Relaxed structures from a DFT study of NbCl5 adsorbed on bare Co(0001)

They can include metastable forms and reference structures, such as a clean host or a free molecule. Learned potentials proposed many of the starting structures, and made any amorphous part.

A slab (Cl5Co64Nb, net moment 114 μB), relaxed in r2SCAN+rVV10 with the first 32 atoms held:
70
Lattice="9.8533 0 0 -4.9267 8.5332 0 0 0 27" pbc="T T F"
Co 0 1.422 5
Co 2.463 1.422 5
Co 4.927 1.422 5
Co 7.39 1.422 5
Co -1.232 3.555 5
Co 1.232 3.555 5
Co 3.695 3.555 5
Co 6.158 3.555 5
Co -2.463 5.689 5
Co 0 5.689 5
Co 2.463 5.689 5
Co 4.927 5.689 5
Co -3.695 7.822 5
Co -1.232 7.822 5
Co 1.232 7.822 5
Co 3.695 7.822 5
Co 1.232 0.711 7.001
Co 3.695 0.711 7.001
Co 6.158 0.711 7.001
Co 8.622 0.711 7.001
Co 0 2.844 7.001
Co 2.463 2.844 7.001
Co 4.927 2.844 7.001
Co 7.39 2.844 7.001
Co -1.232 4.978 7.001
Co 1.232 4.978 7.001
Co 3.695 4.978 7.001
Co 6.158 4.978 7.001
Co -2.463 7.111 7.001
Co 0 7.111 7.001
Co 2.463 7.111 7.001
Co 4.927 7.111 7.001
Co 2.434 1.425 9.043
Co 1.159 3.599 9.029
Co -2.505 5.714 9.048
Co 3.661 7.847 9.039
Co -0.021 1.447 9.088
Co 7.364 1.437 9.054
Co 4.883 1.455 9.068
Co -1.271 3.57 9.056
Co 3.699 3.587 9.062
Co 6.116 3.569 9.071
Co -0.021 5.714 9.077
Co 2.434 5.693 9.087
Co 4.878 5.712 9.058
Co -3.722 7.847 9.078
Co -1.272 7.817 9.073
Co 1.179 7.839 9.052
Co 2.42 2.866 10.861
Co 2.438 7.156 10.948
Co 3.673 0.726 10.996
Co 6.152 0.726 10.955
Co 8.585 0.708 10.994
Co -0.038 2.881 11.034
Co 7.356 2.872 10.96
Co -1.255 4.987 10.955
Co 6.117 5.012 10.955
Co -2.519 7.115 11.05
Co -0.003 7.121 11.027
Co 4.894 7.112 10.958
Co 1.196 0.734 11.056
Co 4.912 2.829 11.107
Co 1.214 4.987 11.059
Co 3.644 4.99 11.086
Cl 0.364 1.667 13.044
Cl -1.372 8.037 13.019
Nb 2.991 2.08 13.129
Cl 2.45 4.595 13.146
Cl 5.377 2.587 13.381
Cl 2.643 1.928 15.449

A slab (Cl5Co64Nb, net moment 114.3 μB), relaxed in r2SCAN+rVV10 with the first 32 atoms held:
70
Lattice="9.8533 0 0 -4.9267 8.5332 0 0 0 27" pbc="T T F"
Co 0 1.422 5
Co 2.463 1.422 5
Co 4.927 1.422 5
Co 7.39 1.422 5
Co -1.232 3.555 5
Co 1.232 3.555 5
Co 3.695 3.555 5
Co 6.158 3.555 5
Co -2.463 5.689 5
Co 0 5.689 5
Co 2.463 5.689 5
Co 4.927 5.689 5
Co -3.695 7.822 5
Co -1.232 7.822 5
Co 1.232 7.822 5
Co 3.695 7.822 5
Co 1.232 0.711 7.001
Co 3.695 0.711 7.001
Co 6.158 0.711 7.001
Co 8.622 0.711 7.001
Co 0 2.844 7.001
Co 2.463 2.844 7.001
Co 4.927 2.844 7.001
Co 7.39 2.844 7.001
Co -1.232 4.978 7.001
Co 1.232 4.978 7.001
Co 3.695 4.978 7.001
Co 6.158 4.978 7.001
Co -2.463 7.111 7.001
Co 0 7.111 7.001
Co 2.463 7.111 7.001
Co 4.927 7.111 7.001
Co 3.659 3.535 9.03
Co -1.274 3.579 9.038
Co 4.902 5.723 9.044
Co -1.268 7.838 9.048
Co -0.023 1.433 9.05
Co 4.899 1.444 9.058
Co 2.417 1.453 9.078
Co 7.354 1.456 9.053
Co 1.207 3.592 9.086
Co 6.112 3.59 9.091
Co -2.509 5.718 9.08
Co -0.031 5.7 9.056
Co 2.395 5.74 9.067
Co 1.206 7.844 9.072
Co 3.652 7.83 9.069
Co -3.706 7.854 9.073
Co -0.055 2.853 10.947
Co 3.667 4.986 10.864
Co 3.67 0.739 10.956
Co 6.122 0.722 10.964
Co 8.583 0.748 10.955
Co 1.195 0.756 11.026
Co 4.888 2.851 11.039
Co 7.384 2.865 10.99
Co -1.245 5 10.955
Co -0.037 7.112 10.955
Co 4.897 7.135 10.995
Co 2.435 2.88 11.06
Co 1.214 4.98 11.088
Co 6.13 4.985 11.062
Co -2.468 7.113 11.051
Co 2.453 7.16 11.113
Cl -3.841 7.646 13.02
Cl 5.715 3.817 13.063
Cl 2.155 4.156 13.144
Nb 4.06 5.88 13.135
Cl 2.434 7.701 13.385
Cl 4.344 5.667 15.459

A slab (Cl5Co64Nb, net moment 114.3 μB), relaxed in r2SCAN+rVV10 with the first 32 atoms held:
70
Lattice="9.8533 0 0 -4.9267 8.5332 0 0 0 27" pbc="T T F"
Co 0 1.422 5
Co 2.463 1.422 5
Co 4.927 1.422 5
Co 7.39 1.422 5
Co -1.232 3.555 5
Co 1.232 3.555 5
Co 3.695 3.555 5
Co 6.158 3.555 5
Co -2.463 5.689 5
Co 0 5.689 5
Co 2.463 5.689 5
Co 4.927 5.689 5
Co -3.695 7.822 5
Co -1.232 7.822 5
Co 1.232 7.822 5
Co 3.695 7.822 5
Co 1.232 0.711 7.001
Co 3.695 0.711 7.001
Co 6.158 0.711 7.001
Co 8.622 0.711 7.001
Co 0 2.844 7.001
Co 2.463 2.844 7.001
Co 4.927 2.844 7.001
Co 7.39 2.844 7.001
Co -1.232 4.978 7.001
Co 1.232 4.978 7.001
Co 3.695 4.978 7.001
Co 6.158 4.978 7.001
Co -2.463 7.111 7.001
Co 0 7.111 7.001
Co 2.463 7.111 7.001
Co 4.927 7.111 7.001
Co -0.048 1.458 9.045
Co 6.123 3.571 9.048
Co -3.73 7.802 9.03
Co 1.199 7.844 9.039
Co 4.885 1.432 9.058
Co 7.363 1.449 9.079
Co 2.456 1.471 9.066
Co -1.293 3.586 9.076
Co 1.199 3.564 9.067
Co 3.647 3.576 9.073
Co -2.489 5.719 9.078
Co -0.049 5.701 9.051
Co 2.426 5.72 9.053
Co 4.882 5.712 9.057
Co -1.28 7.859 9.092
Co 3.668 7.854 9.087
Co 1.199 0.717 10.866
Co -0.005 7.119 10.95
Co 6.111 0.735 10.957
Co 4.905 2.845 10.955
Co -0.031 2.87 11.004
Co -1.255 5.024 11.024
Co 1.211 5.015 10.955
Co 3.673 4.988 10.964
Co 6.125 5.005 10.956
Co 2.41 7.131 10.992
Co 4.907 7.117 11.036
Co 3.651 0.714 11.094
Co 8.591 0.72 11.054
Co 7.335 2.849 11.051
Co 2.412 2.893 11.106
Co -2.495 7.147 11.064
Cl -1.133 3.368 13.034
Nb 0.812 1.605 13.142
Cl 4.066 8.078 13.05
Cl -2.215 8.415 13.162
Cl 2.445 3.415 13.383
Cl 0.504 1.384 15.46

A slab (Cl5Co64Nb, net moment 102.3 μB), relaxed in rev-vdW-DF2 with the first 32 atoms held:
70
Lattice="9.8918 0 0 -4.9459 8.5665 0 0 0 27.1053" pbc="T T F"
Co 0 1.428 5.019
Co 2.473 1.428 5.019
Co 4.946 1.428 5.019
Co 7.419 1.428 5.019
Co -1.237 3.569 5.019
Co 1.237 3.569 5.019
Co 3.709 3.569 5.019
Co 6.182 3.569 5.019
Co -2.473 5.711 5.019
Co 0 5.711 5.019
Co 2.473 5.711 5.019
Co 4.946 5.711 5.019
Co -3.709 7.853 5.019
Co -1.237 7.853 5.019
Co 1.237 7.853 5.019
Co 3.709 7.853 5.019
Co 1.237 0.714 7.028
Co 3.709 0.714 7.028
Co 6.182 0.714 7.028
Co 8.656 0.714 7.028
Co 0 2.855 7.028
Co 2.473 2.855 7.028
Co 4.946 2.855 7.028
Co 7.419 2.855 7.028
Co -1.237 4.997 7.028
Co 1.237 4.997 7.028
Co 3.709 4.997 7.028
Co 6.182 4.997 7.028
Co -2.473 7.139 7.028
Co 0 7.139 7.028
Co 2.473 7.139 7.028
Co 4.946 7.139 7.028
Co 1.209 3.584 9.019
Co 0.013 1.431 9.073
Co 2.48 1.405 9.059
Co 4.936 1.437 9.077
Co 7.422 1.423 9.055
Co -1.236 3.566 9.069
Co 3.744 3.575 9.058
Co 6.179 3.563 9.073
Co -2.474 5.716 9.066
Co 0.012 5.705 9.083
Co 2.477 5.691 9.079
Co 4.94 5.707 9.069
Co -1.237 7.834 9.058
Co 1.233 7.848 9.057
Co -3.7 7.852 9.08
Co 3.715 7.85 9.053
Co 2.46 2.86 10.886
Co 3.727 0.689 11.038
Co 6.204 0.702 10.982
Co 8.644 0.697 10.989
Co -0.01 2.853 11.042
Co 7.422 2.857 10.984
Co -1.231 4.986 10.993
Co 6.185 5.005 10.99
Co 0.024 7.128 11.006
Co 4.938 7.129 10.987
Co 2.477 7.152 10.979
Co 1.214 0.718 11.065
Co 4.962 2.833 11.105
Co 1.254 4.992 11.064
Co 3.706 5.008 11.071
Co -2.479 7.129 11.052
Cl 0.454 1.701 13.078
Nb 3.001 2.11 13.095
Cl 2.504 4.639 13.127
Cl -1.443 8.176 13.103
Cl 5.376 2.628 13.368
Cl 2.704 2.108 15.446

A slab (Cl5Co64Nb, net moment 104.5 μB), relaxed in vdW-DF2 with the first 32 atoms held:
70
Lattice="10.2031 0 0 -5.1016 8.8362 0 0 0 27.9585" pbc="T T F"
Co 0 1.472 5.178
Co 2.55 1.472 5.178
Co 5.102 1.472 5.178
Co 7.652 1.472 5.178
Co -1.276 3.681 5.178
Co 1.276 3.681 5.178
Co 3.826 3.681 5.178
Co 6.377 3.681 5.178
Co -2.55 5.891 5.178
Co 0 5.891 5.178
Co 2.55 5.891 5.178
Co 5.102 5.891 5.178
Co -3.826 8.1 5.178
Co -1.276 8.1 5.178
Co 1.276 8.1 5.178
Co 3.826 8.1 5.178
Co 1.276 0.736 7.249
Co 3.826 0.736 7.249
Co 6.377 0.736 7.249
Co 8.928 0.736 7.249
Co 0 2.945 7.249
Co 2.55 2.945 7.249
Co 5.102 2.945 7.249
Co 7.652 2.945 7.249
Co -1.276 5.155 7.249
Co 1.276 5.155 7.249
Co 3.826 5.155 7.249
Co 6.377 5.155 7.249
Co -2.55 7.363 7.249
Co 0 7.363 7.249
Co 2.55 7.363 7.249
Co 5.102 7.363 7.249
Co 7.657 1.47 9.331
Co 1.26 3.689 9.329
Co -2.545 5.886 9.334
Co 1.278 8.094 9.331
Co 3.836 8.093 9.332
Co 2.571 1.44 9.372
Co 0.022 1.476 9.362
Co 5.082 1.482 9.395
Co -1.262 3.672 9.361
Co 3.864 3.679 9.373
Co 6.377 3.67 9.364
Co 0.014 5.882 9.361
Co 2.559 5.868 9.362
Co 5.1 5.882 9.354
Co -3.82 8.103 9.354
Co -1.267 8.102 9.363
Co 6.4 0.721 11.314
Co 8.905 0.718 11.311
Co 2.564 2.935 11.274
Co 7.673 2.937 11.322
Co -1.269 5.149 11.333
Co 6.388 5.168 11.327
Co -2.558 7.343 11.328
Co 0.017 7.348 11.322
Co 2.554 7.389 11.31
Co 5.101 7.362 11.324
Co 1.243 0.725 11.405
Co 0.004 2.937 11.401
Co 1.284 5.154 11.4
Co 3.819 5.185 11.408
Co 3.844 0.698 11.48
Co 5.142 2.944 11.482
Cl 0.652 1.86 13.595
Cl 2.554 5.114 13.599
Nb 3.213 2.547 13.672
Cl 3.818 0.152 13.872
Cl 5.592 3.2 13.879
Cl 2.809 2.775 16.028
